Relaxed structures from a DFT study of In on Cu's site at the top of the slip by 1/2[1-10] on (110) in Cu (Fm-3m)

They can include metastable forms and reference structures, such as a clean host or a free molecule. Learned potentials proposed many of the starting structures, and made any amorphous part.

A guest at one site (Cu135In), relaxed in r2SCAN with the slip held:
136
Lattice="5.0568 -7.1514 0 5.0568 7.1514 0 0 -1.7878 21.5596" pbc="T T T"
Cu 3.794 -5.363 0.704
Cu 6.32 -5.363 0.704
Cu 1.264 -1.79 0.704
Cu 3.792 -1.785 0.707
Cu 6.321 -1.785 0.707
Cu 8.85 -1.79 0.704
Cu 3.791 1.787 0.707
Cu 6.322 1.787 0.707
Cu 5.057 -7.152 1.959
Cu 2.529 -3.576 1.963
Cu 5.057 -3.572 1.964
Cu 7.584 -3.576 1.963
Cu 2.527 0 1.964
Cu 5.057 0.001 1.968
Cu 7.587 0 1.964
Cu 5.057 3.572 1.962
Cu 3.793 -5.362 3.217
Cu 6.321 -5.362 3.217
Cu 1.264 -1.79 3.217
Cu 3.792 -1.785 3.226
Cu 6.321 -1.785 3.226
Cu 8.849 -1.79 3.217
Cu 3.791 1.786 3.227
Cu 6.322 1.786 3.227
Cu 5.057 -7.153 4.463
Cu 2.529 -3.576 4.475
Cu 5.057 -3.572 4.474
Cu 7.584 -3.576 4.475
Cu 2.53 0 4.479
Cu 5.057 0.001 4.49
Cu 7.583 0 4.479
Cu 5.057 3.572 4.474
Cu 3.789 -5.366 5.725
Cu 6.324 -5.366 5.725
Cu 1.268 -1.787 5.726
Cu 3.796 -1.787 5.75
Cu 6.318 -1.787 5.75
Cu 8.845 -1.787 5.726
Cu 3.795 1.789 5.75
Cu 6.319 1.789 5.75
Cu 5.057 -7.152 6.949
Cu 2.529 -3.576 6.979
Cu 5.057 -3.591 6.975
Cu 7.584 -3.576 6.979
Cu 2.544 0.001 6.988
Cu 5.057 0.002 7.007
Cu 7.569 0.001 6.988
Cu 5.057 3.589 6.976
Cu 3.746 -5.345 8.245
Cu 6.368 -5.345 8.245
Cu 1.312 -1.807 8.245
Cu 8.802 -1.807 8.245
Cu 3.816 -1.821 8.299
Cu 6.298 -1.821 8.299
Cu 3.815 1.823 8.302
Cu 6.299 1.823 8.302
Cu 2.53 -3.575 9.479
Cu 5.057 -3.636 9.455
Cu 7.584 -3.575 9.479
Cu 2.654 0 9.454
Cu 5.057 0 9.47
Cu 7.46 0 9.454
Cu 5.057 3.636 9.457
In 5.057 -7.152 9.605
Cu 5.057 -1.816 10.941
Cu 5.057 1.816 10.943
Cu 2.489 -1.784 10.981
Cu 7.625 -1.784 10.981
Cu 2.489 1.784 10.981
Cu 7.624 1.784 10.981
Cu 5.057 -5.242 11.157
Cu 5.057 5.243 11.158
Cu 3.794 -0.001 12.108
Cu 6.32 -0.001 12.108
Cu 3.77 -3.523 12.193
Cu 6.343 -3.523 12.193
Cu 1.256 0 12.208
Cu 8.858 0 12.208
Cu 3.77 3.524 12.194
Cu 6.343 3.524 12.194
Cu 5.057 -1.761 13.446
Cu 5.057 1.761 13.447
Cu 5.057 -5.342 13.539
Cu 2.515 -1.775 13.464
Cu 7.598 -1.775 13.464
Cu 2.515 1.775 13.464
Cu 7.598 1.775 13.464
Cu 5.057 5.343 13.54
Cu 3.788 -3.556 14.719
Cu 6.325 -3.556 14.719
Cu 1.259 0 14.736
Cu 3.787 0 14.695
Cu 6.327 0 14.695
Cu 8.855 0 14.736
Cu 3.789 3.556 14.72
Cu 6.325 3.556 14.72
Cu 5.057 -5.352 16.002
Cu 2.523 -1.786 15.976
Cu 5.057 -1.776 15.967
Cu 7.59 -1.786 15.976
Cu 2.523 1.786 15.976
Cu 5.057 1.776 15.969
Cu 7.59 1.786 15.976
Cu 5.057 5.352 16.003
Cu 3.792 -3.567 17.233
Cu 6.322 -3.567 17.233
Cu 1.261 0 17.242
Cu 3.789 0 17.226
Cu 6.324 0 17.226
Cu 8.852 0 17.242
Cu 3.792 3.567 17.234
Cu 6.322 3.567 17.234
Cu 5.057 -5.358 18.5
Cu 2.525 -1.788 18.492
Cu 5.057 -1.783 18.488
Cu 7.588 -1.788 18.492
Cu 2.526 1.788 18.491
Cu 5.057 1.783 18.489
Cu 7.588 1.788 18.491
Cu 5.057 5.359 18.501
Cu 3.791 0 19.747
Cu 6.323 0 19.747
Cu 3.792 -3.572 19.75
Cu 6.321 -3.572 19.75
Cu 1.263 0 19.753
Cu 8.851 0 19.753
Cu 3.793 3.572 19.75
Cu 6.321 3.572 19.75
Cu 5.057 -5.359 21.01
Cu 2.527 -1.788 21.008
Cu 5.057 -1.786 21.007
Cu 7.587 -1.788 21.008
Cu 2.527 1.788 21.007
Cu 5.057 1.784 21.006
Cu 7.586 1.788 21.007
Cu 5.057 5.361 21.01

A guest at one site (Cu135In), relaxed in r2SCAN with the slip held:
136
Lattice="5.0568 -7.1514 0 5.0568 7.1514 0 0 -1.7878 21.5596" pbc="T T T"
Cu 3.794 -5.363 0.704
Cu 6.321 -5.364 0.698
Cu 1.264 -1.791 0.705
Cu 3.793 -1.788 0.701
Cu 6.321 -1.785 0.702
Cu 8.849 -1.788 0.701
Cu 3.791 1.788 0.704
Cu 6.321 1.788 0.706
Cu 5.057 -7.153 1.961
Cu 2.53 -3.577 1.966
Cu 5.057 -3.575 1.96
Cu 7.585 -3.575 1.96
Cu 2.528 -0.001 1.961
Cu 5.056 0.002 1.966
Cu 7.586 0.002 1.966
Cu 5.055 3.574 1.966
Cu 3.793 -5.364 3.228
Cu 6.321 -5.364 3.21
Cu 1.264 -1.79 3.225
Cu 3.793 -1.788 3.22
Cu 6.321 -1.786 3.223
Cu 8.849 -1.788 3.22
Cu 3.792 1.788 3.228
Cu 6.321 1.789 3.229
Cu 5.055 -7.149 4.476
Cu 2.527 -3.578 4.487
Cu 5.055 -3.579 4.475
Cu 7.587 -3.579 4.475
Cu 2.53 0.002 4.476
Cu 5.059 0.003 4.486
Cu 7.583 0.003 4.486
Cu 5.059 3.573 4.487
Cu 6.321 -5.364 5.712
Cu 1.264 -1.781 5.746
Cu 3.793 -1.788 5.727
Cu 6.321 -1.795 5.743
Cu 8.849 -1.788 5.727
Cu 3.784 -5.363 5.762
Cu 3.801 1.788 5.762
Cu 6.321 1.789 5.761
Cu 5.023 -7.178 6.984
Cu 2.515 -3.56 6.999
Cu 5.023 -3.549 6.984
Cu 7.619 -3.549 6.984
Cu 2.562 -0.027 6.984
Cu 5.071 -0.015 6.997
Cu 7.571 -0.015 6.997
Cu 5.07 3.591 6.999
Cu 3.713 -5.364 8.34
Cu 3.793 -1.788 8.271
Cu 6.321 -1.84 8.313
Cu 8.849 -1.788 8.271
Cu 1.264 -1.736 8.315
Cu 3.872 1.788 8.34
Cu 6.321 1.788 8.307
In 6.321 -5.363 8.422
Cu 2.483 -3.542 9.464
Cu 5.102 -0.034 9.463
Cu 7.54 -0.034 9.463
Cu 5.102 3.61 9.464
Cu 4.938 -7.226 9.562
Cu 4.937 -3.5 9.561
Cu 7.705 -3.5 9.561
Cu 2.647 -0.075 9.562
Cu 5.037 1.787 10.942
Cu 7.605 1.787 10.942
Cu 5.064 -5.363 11.003
Cu 2.522 -1.834 11.041
Cu 5.063 -1.741 11.041
Cu 7.579 -1.741 11.041
Cu 2.521 1.788 11.003
Cu 5.063 5.317 11.041
Cu 6.321 -3.562 12.148
Cu 1.264 -0.013 12.147
Cu 3.805 -3.585 12.156
Cu 3.78 0.01 12.157
Cu 6.321 0.043 12.161
Cu 8.862 0.01 12.157
Cu 6.321 3.532 12.161
Cu 3.78 3.566 12.156
Cu 5.047 1.788 13.449
Cu 7.595 1.788 13.449
Cu 5.066 -5.363 13.46
Cu 2.528 -1.798 13.474
Cu 5.057 -1.778 13.473
Cu 7.585 -1.778 13.473
Cu 2.52 1.788 13.46
Cu 5.058 5.353 13.474
Cu 3.796 -3.578 14.703
Cu 6.321 -3.572 14.702
Cu 1.264 -0.003 14.702
Cu 3.789 0.003 14.703
Cu 6.321 0.01 14.703
Cu 8.853 0.003 14.703
Cu 3.789 3.573 14.703
Cu 6.321 3.566 14.705
Cu 5.059 -5.363 15.967
Cu 2.528 -1.791 15.972
Cu 5.056 -1.785 15.97
Cu 7.586 -1.785 15.97
Cu 2.526 1.788 15.967
Cu 5.055 1.788 15.967
Cu 7.587 1.788 15.967
Cu 5.057 5.361 15.972
Cu 3.793 -3.576 17.223
Cu 6.321 -3.573 17.222
Cu 1.264 -0.001 17.222
Cu 3.791 0 17.224
Cu 6.321 0.002 17.223
Cu 8.85 0 17.224
Cu 3.792 3.575 17.223
Cu 6.321 3.573 17.225
Cu 5.058 -5.363 18.483
Cu 2.528 -1.789 18.486
Cu 5.056 -1.787 18.485
Cu 7.586 -1.787 18.485
Cu 2.527 1.788 18.483
Cu 5.055 1.787 18.485
Cu 7.587 1.787 18.485
Cu 5.057 5.363 18.486
Cu 3.793 -3.576 19.743
Cu 6.321 -3.574 19.742
Cu 1.264 0 19.742
Cu 3.791 0 19.745
Cu 6.321 0.001 19.744
Cu 8.851 0 19.745
Cu 3.792 3.575 19.743
Cu 6.321 3.574 19.744
Cu 5.057 -5.363 21.002
Cu 2.528 -1.789 21.004
Cu 5.056 -1.786 21.005
Cu 7.585 -1.786 21.005
Cu 2.528 1.789 21.002
Cu 5.056 1.787 21.005
Cu 7.586 1.787 21.005
Cu 5.057 5.362 21.004

A guest at one site (Cu135In), relaxed in r2SCAN with the slip held:
136
Lattice="5.0568 -7.1514 0 5.0568 7.1514 0 0 -1.7878 21.5596" pbc="T T T"
Cu 3.793 -5.361 0.691
Cu 6.32 -5.361 0.691
Cu 1.264 -1.791 0.692
Cu 3.791 -1.784 0.702
Cu 6.322 -1.784 0.702
Cu 8.85 -1.791 0.692
Cu 3.791 1.784 0.703
Cu 6.323 1.784 0.703
Cu 5.057 -7.152 1.935
Cu 2.529 -3.576 1.955
Cu 5.057 -3.569 1.956
Cu 7.584 -3.576 1.955
Cu 2.526 0 1.963
Cu 5.057 0 1.969
Cu 7.587 0 1.963
Cu 5.057 3.569 1.958
Cu 3.791 -5.361 3.207
Cu 6.323 -5.361 3.207
Cu 1.266 -1.791 3.208
Cu 3.793 -1.783 3.229
Cu 6.32 -1.783 3.229
Cu 8.847 -1.791 3.208
Cu 3.793 1.784 3.23
Cu 6.321 1.784 3.23
Cu 5.057 -7.152 4.417
Cu 2.529 -3.576 4.468
Cu 5.057 -3.576 4.474
Cu 7.585 -3.576 4.468
Cu 2.535 0.001 4.493
Cu 5.057 0.001 4.502
Cu 7.579 0.001 4.493
Cu 5.057 3.574 4.476
Cu 3.751 -5.313 5.724
Cu 6.362 -5.313 5.724
Cu 1.305 -1.839 5.724
Cu 8.808 -1.839 5.724
Cu 3.806 -1.811 5.762
Cu 6.307 -1.811 5.762
Cu 3.806 1.812 5.764
Cu 6.308 1.812 5.764
In 5.057 -7.151 7.039
Cu 2.529 -3.576 7.035
Cu 5.057 -3.601 7.025
Cu 7.585 -3.576 7.035
Cu 2.608 0 7.009
Cu 5.057 0 7.006
Cu 7.506 0 7.009
Cu 5.057 3.601 7.027
Cu 3.8 -1.804 8.323
Cu 6.314 -1.804 8.323
Cu 3.8 1.804 8.325
Cu 6.314 1.804 8.325
Cu 3.764 -5.324 8.415
Cu 6.35 -5.324 8.415
Cu 1.293 -1.827 8.413
Cu 8.82 -1.827 8.413
Cu 2.528 -3.575 9.536
Cu 7.585 -3.575 9.536
Cu 5.057 -3.546 9.511
Cu 2.56 -0.001 9.482
Cu 5.057 -0.001 9.462
Cu 7.554 -0.001 9.482
Cu 5.057 3.547 9.513
Cu 5.057 -7.151 9.631
Cu 5.057 -5.315 11.016
Cu 2.516 -1.771 10.994
Cu 5.057 -1.759 10.994
Cu 7.598 -1.771 10.994
Cu 2.515 1.771 10.993
Cu 5.057 1.759 10.994
Cu 7.598 1.771 10.993
Cu 5.057 5.317 11.017
Cu 3.786 -3.554 12.147
Cu 6.328 -3.554 12.147
Cu 1.25 0 12.143
Cu 8.863 0 12.143
Cu 3.786 3.554 12.147
Cu 6.327 3.554 12.147
Cu 3.786 0 12.161
Cu 6.328 0 12.161
Cu 5.057 -5.353 13.459
Cu 2.521 -1.786 13.454
Cu 5.057 -1.783 13.457
Cu 7.592 -1.786 13.454
Cu 2.522 1.786 13.454
Cu 5.057 1.783 13.458
Cu 7.592 1.786 13.454
Cu 5.057 5.353 13.46
Cu 3.791 -3.571 14.695
Cu 6.322 -3.571 14.695
Cu 1.261 0 14.693
Cu 3.79 0 14.7
Cu 6.324 0 14.7
Cu 8.853 0 14.693
Cu 3.792 3.571 14.696
Cu 6.322 3.571 14.696
Cu 5.057 -5.36 15.961
Cu 2.526 -1.788 15.961
Cu 5.057 -1.786 15.962
Cu 7.587 -1.788 15.961
Cu 2.527 1.788 15.961
Cu 5.057 1.785 15.963
Cu 7.587 1.788 15.961
Cu 5.057 5.361 15.961
Cu 3.792 -3.573 17.217
Cu 6.322 -3.573 17.217
Cu 1.263 0.001 17.214
Cu 3.791 -0.001 17.219
Cu 6.322 -0.001 17.219
Cu 8.85 0.001 17.214
Cu 3.793 3.573 17.216
Cu 6.321 3.573 17.216
Cu 5.057 -5.36 18.477
Cu 2.526 -1.788 18.478
Cu 5.057 -1.787 18.48
Cu 7.588 -1.788 18.478
Cu 2.527 1.788 18.477
Cu 5.057 1.785 18.479
Cu 7.586 1.788 18.477
Cu 5.057 5.363 18.475
Cu 3.792 -3.573 19.739
Cu 6.322 -3.573 19.739
Cu 1.263 0.002 19.734
Cu 3.791 -0.002 19.74
Cu 6.323 -0.002 19.74
Cu 8.851 0.002 19.734
Cu 3.793 3.574 19.735
Cu 6.32 3.574 19.735
Cu 5.057 -5.359 20.997
Cu 2.526 -1.788 20.999
Cu 5.057 -1.787 21.002
Cu 7.587 -1.788 20.999
Cu 2.528 1.788 20.996
Cu 5.057 1.782 20.998
Cu 7.586 1.788 20.996
Cu 5.057 5.363 20.99

A guest at one site (Cu135In), relaxed in r2SCAN with the slip held:
136
Lattice="5.0568 -7.1514 0 5.0568 7.1514 0 0 -1.7878 21.5596" pbc="T T T"
In 6.321 -5.363 0.714
Cu 1.264 -1.775 0.716
Cu 3.793 -1.788 0.715
Cu 6.321 -1.801 0.714
Cu 8.849 -1.788 0.715
Cu 3.872 1.788 0.715
Cu 6.321 1.788 0.715
Cu 8.77 1.788 0.715
Cu 5.018 -7.204 2.032
Cu 2.516 -3.559 1.989
Cu 5.018 -3.523 2.033
Cu 7.624 -3.523 2.033
Cu 2.567 -0.053 2.032
Cu 5.069 -0.017 1.988
Cu 7.573 -0.017 1.988
Cu 5.069 3.592 1.989
Cu 6.321 1.787 3.246
Cu 3.789 -5.364 3.257
Cu 6.321 -5.363 3.343
Cu 1.264 -1.793 3.279
Cu 3.792 -1.787 3.288
Cu 6.321 -1.782 3.277
Cu 8.85 -1.787 3.288
Cu 3.796 1.787 3.257
Cu 5.056 -7.155 4.544
Cu 2.529 -3.582 4.521
Cu 5.056 -3.572 4.543
Cu 7.586 -3.572 4.543
Cu 2.529 -0.004 4.544
Cu 5.056 0.005 4.52
Cu 7.586 0.005 4.52
Cu 5.057 3.57 4.521
Cu 3.795 -5.363 5.793
Cu 6.321 -5.363 5.825
Cu 1.264 -1.795 5.801
Cu 3.792 -1.788 5.802
Cu 6.321 -1.781 5.799
Cu 8.85 -1.788 5.802
Cu 3.79 1.788 5.793
Cu 6.321 1.787 5.785
Cu 5.057 -7.154 7.044
Cu 2.53 -3.58 7.034
Cu 5.057 -3.572 7.044
Cu 7.585 -3.572 7.044
Cu 2.528 -0.003 7.044
Cu 5.055 0.004 7.033
Cu 7.587 0.004 7.033
Cu 5.056 3.571 7.034
Cu 3.795 -5.363 8.345
Cu 1.264 -1.792 8.347
Cu 3.792 -1.788 8.348
Cu 6.321 -1.784 8.346
Cu 8.85 -1.788 8.348
Cu 3.79 1.788 8.345
Cu 6.321 1.787 8.339
Cu 6.321 -5.363 8.358
Cu 5.057 -7.153 9.498
Cu 2.529 -3.579 9.492
Cu 5.057 -3.573 9.498
Cu 7.585 -3.573 9.498
Cu 2.528 -0.002 9.498
Cu 5.056 0.002 9.492
Cu 7.586 0.002 9.492
Cu 5.057 3.573 9.492
Cu 5.057 -5.363 10.974
Cu 2.528 -1.792 10.975
Cu 5.056 -1.784 10.976
Cu 7.586 -1.784 10.976
Cu 2.528 1.789 10.974
Cu 5.056 1.787 10.976
Cu 7.586 1.787 10.976
Cu 5.057 5.36 10.975
Cu 3.793 -3.576 12.123
Cu 6.321 -3.573 12.122
Cu 1.264 -0.001 12.119
Cu 3.791 0 12.124
Cu 6.321 0.001 12.126
Cu 8.851 0 12.124
Cu 3.792 3.576 12.123
Cu 6.321 3.573 12.124
Cu 5.058 -5.362 13.429
Cu 2.528 -1.79 13.43
Cu 5.056 -1.786 13.433
Cu 7.586 -1.785 13.433
Cu 2.527 1.789 13.429
Cu 5.055 1.786 13.433
Cu 7.587 1.786 13.433
Cu 5.057 5.361 13.43
Cu 3.793 -3.576 14.67
Cu 6.321 -3.571 14.67
Cu 1.264 0 14.661
Cu 3.79 0 14.673
Cu 6.321 0.001 14.676
Cu 8.852 0 14.673
Cu 3.792 3.576 14.67
Cu 6.321 3.571 14.672
Cu 5.057 -5.361 15.932
Cu 2.528 -1.791 15.932
Cu 5.055 -1.784 15.941
Cu 7.587 -1.784 15.941
Cu 2.528 1.791 15.932
Cu 5.055 1.784 15.942
Cu 7.587 1.784 15.942
Cu 5.057 5.36 15.932
Cu 3.793 -3.576 17.188
Cu 6.321 -3.568 17.19
Cu 1.264 -0.001 17.166
Cu 3.79 0 17.198
Cu 6.321 0.001 17.205
Cu 8.852 0 17.198
Cu 3.792 3.576 17.188
Cu 6.321 3.568 17.192
Cu 5.056 -5.36 18.443
Cu 2.53 -1.792 18.443
Cu 2.529 1.792 18.443
Cu 5.056 5.359 18.443
Cu 5.057 -1.782 18.466
Cu 7.585 -1.782 18.466
Cu 5.056 1.782 18.466
Cu 7.586 1.782 18.466
Cu 1.264 -0.001 19.647
Cu 3.793 -3.576 19.703
Cu 6.321 -3.57 19.713
Cu 3.796 0.001 19.734
Cu 6.321 0.001 19.744
Cu 8.846 0.001 19.734
Cu 3.792 3.575 19.703
Cu 6.321 3.569 19.715
Cu 5.018 -5.311 20.958
Cu 2.567 -1.841 20.957
Cu 5.069 -1.804 21.001
Cu 7.573 -1.804 21.001
Cu 2.567 1.841 20.958
Cu 5.069 1.805 21.001
Cu 7.573 1.805 21.001
Cu 5.018 5.31 20.957

A guest at one site (Cu135In), relaxed in r2SCAN with the slip held:
136
Lattice="5.0568 -7.1514 0 5.0568 7.1514 0 0 -1.7878 21.5596" pbc="T T T"
Cu 1.252 -1.771 0.725
Cu 8.861 -1.771 0.725
Cu 3.805 1.771 0.723
Cu 6.309 1.771 0.723
Cu 3.753 -1.735 0.769
Cu 6.36 -1.735 0.769
Cu 1.303 1.735 0.768
Cu 8.81 1.735 0.768
Cu 5.057 -7.156 2.012
Cu 2.524 -3.576 1.991
Cu 7.589 -3.576 1.991
Cu 2.528 0 2.022
Cu 5.057 0.006 2.01
Cu 7.586 0 2.022
Cu 5.057 3.575 1.98
Cu 5.057 -3.575 2.076
Cu 3.792 -5.367 3.285
Cu 6.322 -5.367 3.285
Cu 1.264 -1.794 3.261
Cu 3.791 -1.784 3.284
Cu 6.322 -1.784 3.284
Cu 8.849 -1.794 3.261
Cu 3.792 1.793 3.26
Cu 6.322 1.793 3.26
Cu 5.057 -7.159 4.529
Cu 2.531 -3.576 4.522
Cu 7.582 -3.576 4.522
Cu 2.528 0 4.531
Cu 5.057 0.008 4.528
Cu 7.586 0 4.531
Cu 5.057 3.575 4.515
Cu 5.057 -3.575 4.552
Cu 3.793 -5.366 5.8
Cu 6.32 -5.366 5.8
Cu 1.266 -1.792 5.789
Cu 3.793 -1.785 5.8
Cu 6.321 -1.785 5.8
Cu 8.848 -1.792 5.789
Cu 3.791 1.791 5.788
Cu 6.323 1.791 5.788
Cu 5.057 -7.156 7.034
Cu 2.531 -3.576 7.032
Cu 5.057 -3.575 7.042
Cu 7.583 -3.576 7.032
Cu 2.528 0 7.035
Cu 5.057 0.005 7.033
Cu 7.586 0 7.035
Cu 5.057 3.575 7.029
Cu 3.794 -5.365 8.345
Cu 6.32 -5.365 8.345
Cu 1.265 -1.79 8.339
Cu 3.793 -1.786 8.344
Cu 6.32 -1.786 8.344
Cu 8.848 -1.79 8.339
Cu 3.791 1.789 8.338
Cu 6.322 1.789 8.338
Cu 5.057 -7.156 9.49
Cu 2.529 -3.576 9.489
Cu 5.057 -3.574 9.494
Cu 7.585 -3.576 9.489
Cu 2.528 0 9.49
Cu 5.057 0.004 9.489
Cu 7.586 0 9.49
Cu 5.057 3.574 9.488
Cu 5.057 -5.366 10.966
Cu 2.529 -1.788 10.97
Cu 5.057 -1.783 10.97
Cu 7.585 -1.788 10.97
Cu 2.528 1.788 10.971
Cu 5.057 1.789 10.972
Cu 7.586 1.788 10.971
Cu 5.057 5.359 10.971
Cu 3.794 -3.575 12.115
Cu 6.32 -3.575 12.115
Cu 1.264 -0.002 12.116
Cu 3.792 0.002 12.121
Cu 6.322 0.002 12.121
Cu 8.85 -0.002 12.116
Cu 3.791 3.574 12.122
Cu 6.322 3.574 12.122
Cu 5.057 -5.364 13.418
Cu 2.529 -1.788 13.425
Cu 5.057 -1.783 13.426
Cu 7.585 -1.788 13.425
Cu 2.526 1.788 13.428
Cu 5.057 1.789 13.431
Cu 7.587 1.788 13.428
Cu 5.057 5.358 13.427
Cu 3.793 -3.573 14.66
Cu 6.32 -3.573 14.66
Cu 1.264 -0.003 14.66
Cu 3.791 0.004 14.671
Cu 6.322 0.004 14.671
Cu 8.85 -0.003 14.66
Cu 3.791 3.572 14.672
Cu 6.323 3.572 14.672
Cu 5.057 -5.364 15.908
Cu 2.529 -1.788 15.929
Cu 5.057 -1.78 15.931
Cu 7.585 -1.788 15.929
Cu 2.526 1.788 15.938
Cu 5.057 1.788 15.945
Cu 7.588 1.788 15.938
Cu 5.057 5.356 15.933
Cu 3.792 -3.572 17.175
Cu 6.322 -3.572 17.175
Cu 1.266 -0.004 17.176
Cu 3.792 0.006 17.2
Cu 6.321 0.006 17.2
Cu 8.848 -0.004 17.176
Cu 3.792 3.57 17.2
Cu 6.322 3.57 17.2
Cu 5.057 -5.364 18.384
Cu 2.529 -1.788 18.439
Cu 5.057 -1.783 18.448
Cu 7.585 -1.788 18.439
Cu 5.057 5.357 18.45
Cu 2.532 1.788 18.469
Cu 5.057 1.789 18.48
Cu 7.581 1.788 18.469
Cu 3.753 -3.523 19.692
Cu 6.36 -3.523 19.692
Cu 1.303 -0.053 19.691
Cu 8.81 -0.053 19.691
Cu 3.805 -0.017 19.735
Cu 6.309 -0.017 19.735
Cu 3.805 3.593 19.737
Cu 6.309 3.593 19.737
In 5.057 -5.364 21.01
Cu 2.528 -1.788 21.01
Cu 5.057 -1.802 21.009
Cu 7.585 -1.788 21.01
Cu 2.608 1.788 21.01
Cu 5.057 1.788 21.01
Cu 7.506 1.788 21.01
Cu 5.057 5.377 21.011
